Relaxed crystal structures

Lu2CoRu3 (R-3m), relaxed in r2SCAN:
{"group": "R-3m", "cell": {"a": 5.215, "c": 12.575}, "sites": [["Lu", "6c", 0, 0, 0.3754], ["Co", "3a", 0, 0, 0], ["Ru", "9d", 0.5, 0, 0.5]]}

VCoRuSi (F-43m), relaxed in r2SCAN:
{"group": "F-43m", "cell": {"a": 5.798}, "sites": [["Si", "4a", 0, 0, 0], ["V", "4b", 0.5, 0.5, 0.5], ["Co", "4c", 0.25, 0.25, 0.25], ["Ru", "4d", 0.75, 0.75, 0.75]]}

TlCo2S2 (I4/mmm), no spin, relaxed in r2SCAN:
{"group": "I4/mmm", "cell": {"a": 3.639, "c": 13.357}, "sites": [["Tl", "2a", 0, 0, 0], ["Co", "4d", 0, 0.5, 0.25], ["S", "4e", 0, 0, 0.3402]]}

KTl3Co8S8 (P4/mmm), relaxed in r2SCAN:
{"group": "P4/mmm", "cell": {"a": 5.171, "c": 14.001}, "sites": [["K", "1a", 0, 0, 0], ["Tl", "1c", 0.5, 0.5, 0], ["Tl", "2e", 0, 0.5, 0.5], ["Co", "8r", 0.2498, 0.2498, 0.2483], ["S", "2g", 0, 0, 0.3508], ["S", "2h", 0.5, 0.5, 0.3504], ["S", "4i", 0, 0.5, 0.1457]]}

TiTaMn3Co (P63mc), no spin, relaxed in r2SCAN:
{"group": "P6_3mc", "cell": {"a": 4.639, "c": 8.01}, "sites": [["Ti", "2b", "1/3", "2/3", 0.063], ["Ta", "2b", "1/3", "2/3", 0.424], ["Co", "2a", 0, 0, -0.0044], ["Mn", "6c", 0.8292, 0.1708, 0.2435]]}

Ti2Co3CuAl2 (Pn-3m), relaxed in r2SCAN:
{"group": "Pn-3m", "origin": 2, "cell": {"a": 5.867}, "sites": [["Cu", "2a", 0.25, 0.25, 0.25], ["Ti", "4b", 0, 0, 0], ["Al", "4c", 0.5, 0.5, 0.5], ["Co", "6d", 0.25, 0.75, 0.75]]}

Ti2Co3RhSn2 (Pn-3m), relaxed in r2SCAN:
{"group": "Pn-3m", "origin": 2, "cell": {"a": 6.143}, "sites": [["Rh", "2a", 0.25, 0.25, 0.25], ["Ti", "4b", 0, 0, 0], ["Sn", "4c", 0.5, 0.5, 0.5], ["Co", "6d", 0.25, 0.75, 0.75]]}

V2Co3RhGa2 (Pn-3m), relaxed in r2SCAN:
{"group": "Pn-3m", "origin": 2, "cell": {"a": 5.818}, "sites": [["Rh", "2a", 0.25, 0.25, 0.25], ["V", "4b", 0, 0, 0], ["Ga", "4c", 0.5, 0.5, 0.5], ["Co", "6d", 0.25, 0.75, 0.75]]}

VCoRuSi (P4/nmm), relaxed in r2SCAN:
{"group": "P4/nmm", "origin": 2, "cell": {"a": 4.073, "c": 5.822}, "sites": [["Co", "2a", 0.75, 0.25, 0], ["Ru", "2b", 0.75, 0.25, 0.5], ["V", "2c", 0.25, 0.25, 0.2411], ["Si", "2c", 0.25, 0.25, 0.7676]]}

V2TcCo3Si2 (Pn-3m), relaxed in r2SCAN:
{"group": "Pn-3m", "origin": 2, "cell": {"a": 5.724}, "sites": [["Tc", "2a", 0.25, 0.25, 0.25], ["V", "4b", 0, 0, 0], ["Si", "4c", 0.5, 0.5, 0.5], ["Co", "6d", 0.25, 0.75, 0.75]]}

V2MnCo3Si2 (Pn-3m), relaxed in r2SCAN:
{"group": "Pn-3m", "origin": 2, "cell": {"a": 5.622}, "sites": [["Mn", "2a", 0.25, 0.25, 0.25], ["V", "4b", 0, 0, 0], ["Si", "4c", 0.5, 0.5, 0.5], ["Co", "6d", 0.25, 0.75, 0.75]]}
